Relaxed structures: P6222 NbGe2(0001) on I-42m Cu2ZnSiTe4(001)

5 cells of NbGe2(0001) on 3 of Cu2ZnSiTe4(001), with [1-100] along [110]; the film is strained by +1.9% and −2.0% in the plane and +0.2% along its normal. The learned potential PET-MAD placed the film on the substrate, for up to three pairs of terminations. DFT then relaxed up to 6 Å on each side of the interface, with the rest of the substrate held and the rest of the film rigid, and the same atoms of each slab alone.

The interface (24 Cu, 60 Ge, 30 Nb, 12 Si, 48 Te and 12 Zn atoms), relaxed in r2SCAN+rVV10:
186
Lattice="5.952 5.952 0 -11.9041 5.952 0 0 0 50.4" pbc="T T F"
Cu -8.944 5.987 7.644
Cu -2.992 5.987 7.644
Cu 2.96 5.987 7.644
Te -1.198 1.608 7.78
Te -4.734 4.357 7.78
Te 1.218 4.357 7.78
Te -7.15 7.56 7.78
Te -1.198 7.56 7.78
Te -4.734 10.309 7.78
Zn -2.978 2.969 9.282
Zn -8.93 8.921 9.282
Zn -2.978 8.921 9.282
Si -5.956 5.951 9.354
Si -0.004 5.951 9.354
Si 5.948 5.951 9.354
Te -7.417 4.514 10.879
Te -1.465 4.514 10.879
Te 4.487 4.514 10.879
Te -10.444 7.389 10.882
Te -4.492 7.389 10.882
Te 1.46 7.389 10.882
Cu -5.952 2.976 12.309
Cu 0 2.976 12.309
Cu -8.928 5.952 12.309
Cu -2.976 5.952 12.309
Cu 2.976 5.952 12.309
Cu -5.952 8.928 12.309
Te -1.536 1.536 13.734
Te -4.416 4.416 13.734
Te 1.536 4.416 13.734
Te -7.488 7.488 13.734
Te -1.536 7.488 13.734
Te -4.416 10.368 13.734
Zn 0 0 15.27
Si -2.976 2.976 15.27
Si 2.976 2.976 15.27
Zn -5.952 5.952 15.27
Zn 0 5.952 15.27
Si -2.976 8.928 15.27
Te 1.536 1.536 16.806
Te -7.488 4.416 16.806
Te -1.536 4.416 16.806
Te 4.416 4.416 16.806
Te -4.416 7.488 16.806
Te 1.536 7.488 16.806
Cu -5.952 2.976 18.232
Cu 0 2.976 18.232
Cu -8.928 5.952 18.232
Cu -2.976 5.952 18.232
Cu 2.976 5.952 18.232
Cu -5.952 8.928 18.232
Te -1.44 1.44 19.657
Te -4.512 4.512 19.657
Te 1.44 4.512 19.657
Te -7.392 7.392 19.657
Te -1.44 7.392 19.657
Te -4.512 10.464 19.657
Si 0 0 21.193
Zn -2.976 2.976 21.193
Zn 2.976 2.976 21.193
Si -5.952 5.952 21.193
Si 0 5.952 21.193
Zn -2.976 8.928 21.193
Te 1.44 1.44 22.729
Te -7.392 4.512 22.729
Te -1.44 4.512 22.729
Te 4.512 4.512 22.729
Te -4.512 7.392 22.729
Te 1.44 7.392 22.729
Cu -5.952 2.976 24.154
Cu 0 2.976 24.154
Cu -8.928 5.952 24.154
Cu -2.976 5.952 24.154
Cu 2.976 5.952 24.154
Cu -5.952 8.928 24.154
Te -1.553 1.563 25.545
Te 1.496 4.438 25.585
Te -4.46 4.459 25.573
Te -7.457 7.492 25.587
Te -1.582 7.541 25.556
Te -4.409 10.352 25.572
Zn -0.005 0.027 27.016
Zn -0.015 6.102 27.029
Si -3.132 2.896 27.142
Si 2.989 3.003 27.12
Zn -6.015 5.897 27.18
Si -2.932 8.993 27.227
Te -1.448 4.398 28.532
Te 4.22 4.716 28.616
Te -10.065 7.158 28.555
Te -4.329 7.343 28.636
Te 1.353 7.383 28.948
Te -7.35 4.384 28.972
Cu 0.245 2.829 29.536
Cu -6.053 9.018 29.503
Cu -3.561 3.568 29.884
Nb -6.031 3.021 31.332
Ge -5.52 10.572 31.341
Ge -0.325 1.355 31.372
Ge 1.614 3.506 31.417
Ge -4.181 5.185 31.405
Ge -6.76 5.874 31.374
Ge 0.762 6.107 31.399
Ge -1.906 6.936 31.402
Ge -7.529 8.461 31.381
Ge -2.894 9.726 31.434
Ge -2.801 1.973 31.462
Nb -1.168 4.163 31.477
Nb -9.534 6.615 31.538
Nb -4.763 7.802 31.511
Nb 3.605 5.311 31.583
Ge -4.907 3.951 33.587
Ge -1.061 7.976 33.623
Nb 0.63 2.387 33.741
Ge -2.246 3.233 33.683
Ge 2.531 4.389 33.729
Nb -7.765 4.808 33.687
Ge -0.157 5.17 33.696
Ge -10.554 5.561 33.683
Nb -2.982 5.974 33.734
Ge 4.642 6.375 33.714
Ge -5.823 6.794 33.692
Nb 1.819 7.143 33.698
Ge -8.493 7.575 33.701
Ge -3.732 8.747 33.714
Nb -6.582 9.583 33.719
Ge -4.554 2.629 35.934
Nb -5.355 5.375 35.919
Nb -0.602 6.58 35.933
Ge -1.404 9.336 35.934
Ge 0.984 0.989 35.959
Nb -1.789 1.825 35.952
Nb 2.972 3 35.965
Ge 0.207 3.82 35.957
Ge -2.602 4.568 35.961
Ge 4.971 5.009 35.962
Ge 2.169 5.77 35.96
Ge -8.124 6.196 35.953
Ge -3.358 7.394 35.957
Ge -6.171 8.145 35.954
Nb -4.165 10.143 35.964
Ge -0.393 1.388 38.216
Ge -3.184 2.24 38.216
Nb -5.955 3.004 38.2
Ge 1.578 3.43 38.216
Nb -1.194 4.194 38.2
Ge -3.964 4.959 38.216
Nb 3.568 5.385 38.2
Ge -6.755 5.811 38.216
Ge 0.798 6.149 38.216
Nb -9.526 6.575 38.2
Ge -1.993 7.001 38.216
Nb -4.765 7.766 38.2
Ge -7.535 8.53 38.216
Ge -2.773 9.721 38.216
Ge -5.564 10.573 38.216
Nb 0.593 2.411 40.459
Ge -2.216 3.249 40.475
Ge -4.927 3.958 40.473
Ge 2.546 4.44 40.475
Nb -7.74 4.792 40.459
Ge -0.166 5.148 40.473
Ge -10.549 5.63 40.475
Nb -2.978 5.982 40.459
Ge 4.596 6.338 40.473
Ge -5.787 6.82 40.475
Nb 1.784 7.173 40.459
Ge -8.499 7.529 40.473
Ge -1.025 8.011 40.475
Ge -3.737 8.719 40.473
Nb -6.549 9.554 40.459
Nb -1.79 1.818 42.566
Nb 2.972 3.008 42.566
Nb -5.361 5.389 42.566
Nb -0.599 6.579 42.566
Nb -4.17 10.151 42.566
Ge 1.01 1.026 42.808
Ge -4.593 2.619 42.806
Ge 0.169 3.809 42.806
Ge -2.561 4.597 42.808
Ge 4.931 4.999 42.806
Ge 2.201 5.788 42.808
Ge -8.164 6.19 42.806
Ge -3.402 7.38 42.806
Ge -6.132 8.168 42.808
Ge -1.371 9.359 42.808

The strained slab of P6222 NbGe2(0001) alone (60 Ge and 30 Nb atoms), relaxed in r2SCAN+rVV10:
90
Lattice="5.952 5.952 0 -11.9041 5.952 0 0 0 25.6" pbc="T T F"
Ge -0.365 1.563 7.017
Ge -3.209 2.106 7.015
Ge 1.553 3.296 7.015
Ge -3.936 5.134 7.017
Ge -6.78 5.677 7.015
Ge 0.826 6.324 7.017
Ge -2.018 6.868 7.015
Ge -7.507 8.705 7.017
Ge -2.745 9.896 7.017
Ge -5.589 10.439 7.015
Nb -5.951 3.024 7.228
Nb -1.19 4.215 7.228
Nb 3.572 5.405 7.228
Nb -9.523 6.596 7.228
Nb -4.761 7.786 7.228
Ge -2.262 3.21 9.348
Ge -4.882 4.032 9.348
Ge 2.5 4.401 9.348
Ge -0.121 5.223 9.348
Ge -10.595 5.591 9.348
Ge 4.641 6.413 9.348
Ge -5.833 6.781 9.348
Ge -8.453 7.604 9.348
Ge -1.072 7.972 9.348
Ge -3.692 8.794 9.348
Nb 0.593 2.432 9.49
Nb -7.74 4.813 9.49
Nb -2.978 6.003 9.49
Nb 1.784 7.193 9.49
Nb -6.549 9.574 9.49
Ge 0.996 1.004 11.664
Nb -1.785 1.837 11.669
Ge -4.567 2.67 11.664
Nb 2.976 3.027 11.669
Ge 0.195 3.86 11.664
Ge -2.575 4.575 11.664
Ge 4.956 5.051 11.664
Nb -5.356 5.408 11.669
Ge 2.186 5.765 11.664
Ge -8.138 6.241 11.664
Nb -0.595 6.599 11.669
Ge -3.377 7.431 11.664
Ge -6.147 8.146 11.664
Ge -1.385 9.336 11.664
Nb -4.166 10.17 11.669
Ge -0.39 1.409 13.938
Ge -3.181 2.261 13.937
Nb -5.953 3.026 13.922
Ge 1.581 3.452 13.937
Nb -1.191 4.216 13.922
Ge -3.961 4.981 13.938
Nb 3.57 5.406 13.922
Ge -6.752 5.833 13.937
Ge 0.8 6.171 13.938
Nb -9.524 6.597 13.922
Ge -1.991 7.023 13.937
Nb -4.762 7.787 13.922
Ge -7.533 8.552 13.938
Ge -2.771 9.742 13.938
Ge -5.562 10.594 13.937
Nb 0.596 2.433 16.18
Ge -2.213 3.271 16.197
Ge -4.925 3.979 16.195
Ge 2.548 4.461 16.197
Nb -7.737 4.814 16.18
Ge -0.163 5.17 16.195
Ge -10.546 5.652 16.197
Nb -2.976 6.004 16.18
Ge 4.598 6.36 16.195
Ge -5.785 6.842 16.197
Nb 1.786 7.194 16.18
Ge -8.496 7.55 16.195
Ge -1.023 8.032 16.197
Ge -3.735 8.741 16.195
Nb -6.547 9.575 16.18
Nb -1.787 1.839 18.288
Nb 2.975 3.03 18.288
Nb -5.358 5.411 18.288
Nb -0.597 6.601 18.288
Nb -4.168 10.172 18.288
Ge 1.012 1.048 18.53
Ge -4.59 2.64 18.528
Ge 0.172 3.831 18.528
Ge -2.559 4.619 18.53
Ge 4.933 5.021 18.528
Ge 2.203 5.809 18.53
Ge -8.161 6.211 18.528
Ge -3.4 7.402 18.528
Ge -6.13 8.19 18.53
Ge -1.368 9.38 18.53
